Relaxed crystal structures

Ni7Pd3 (C2/m), relaxed in OFR2:
{"group": "C2/m", "cell": {"a": 13.026, "b": 3.622, "c": 5.109, "beta": 101.83}, "sites": [["Ni", "2a", 0, 0, 0], ["Ni", "4i", 0.2, 0, 0.5977], ["Ni", "4i", 0.4, 0, 0.6956], ["Ni", "4i", 0.4031, 0, 0.1977], ["Pd", "2c", 0, 0, 0.5], ["Pd", "4i", 0.1967, 0, 0.1061]]}

V8Cr (I4/mmm), relaxed in r2SCAN:
{"group": "I4/mmm", "cell": {"a": 8.938, "c": 2.962}, "sites": [["V", "8h", 0.338, 0.338, 0], ["V", "8i", 0.3332, 0, 0], ["Cr", "2a", 0, 0, 0]]}

Y3Cu (Pnma), relaxed in r2SCAN:
{"group": "Pnma", "cell": {"a": 6.949, "b": 9.817, "c": 6.479}, "sites": [["Y", "4c", 0.0249, 0.25, 0.1397], ["Y", "8d", 0.1819, 0.0638, 0.6807], ["Cu", "4c", 0.394, 0.25, 0.9443]]}

VPt4 (I4/m), relaxed in r2SCAN:
{"group": "I4/m", "cell": {"a": 6.188, "c": 3.874}, "sites": [["V", "2a", 0, 0, 0], ["Pt", "8h", 0.2047, 0.3978, 0]]}

VPt4 (Cmmm), relaxed in r2SCAN:
{"group": "Cmmm", "cell": {"a": 19.624, "b": 3.888, "c": 3.9}, "sites": [["V", "4h", 0.1024, 0, 0.5], ["Pt", "2a", 0, 0, 0], ["Pt", "2c", 0.5, 0, 0.5], ["Pt", "4g", 0.4019, 0, 0], ["Pt", "4g", 0.1979, 0, 0], ["Pt", "4h", 0.3052, 0, 0.5]]}
